Relaxed surfaces of Hf6O11F2 (P-1)

Miller indices refer to the conventional cell with roughly a = 5.1 Å, b = 5.2 Å, c = 16.7 Å, alpha = 94.6°, beta = 93.0°, gamma = 90.0°. A slab's termination, or an adsorbate's site, needn't be the most stable one. Unless it was free, the lattice is the bulk crystal's, which may come from another functional.

A (001) slab (4 F, 12 Hf and 22 O atoms), relaxed in r2SCAN:
38
Lattice="5.0518 0 0 0.0546 5.2385 0 0 0 30.6949" pbc="T T F"
F 3.411 2.854 7.527
F 3.706 0.156 7.701
O 0.763 2.473 8.379
Hf 2.417 1.491 8.705
Hf 4.697 3.948 8.977
O 1.279 5.128 9.234
O 3.075 2.931 10.039
O 3.507 0.421 10.266
O 0.289 3.447 10.939
Hf 2.023 4.523 11.202
Hf 4.183 1.894 11.654
O 0.857 0.837 11.898
O 2.635 3.049 12.627
O 3.128 0.329 12.857
O 4.917 2.527 13.57
Hf 1.587 1.461 13.833
Hf 3.796 4.084 14.257
O 0.481 5.148 14.51
O 2.234 2.948 15.232
O 2.703 0.425 15.462
O 4.511 3.464 16.185
Hf 1.196 4.528 16.438
Hf 3.35 1.913 16.862
O 0.02 0.846 17.125
O 1.809 3.044 17.838
O 2.303 0.325 18.068
O 4.081 2.536 18.797
Hf 0.755 1.48 19.041
Hf 2.969 4.089 19.493
O 4.703 5.165 19.756
O 1.431 2.952 20.428
O 1.863 0.443 20.656
O 3.713 3.484 21.461
Hf 0.295 4.664 21.718
Hf 2.521 1.882 21.99
O 4.175 0.901 22.316
F 1.231 3.218 22.994
F 1.527 0.52 23.168
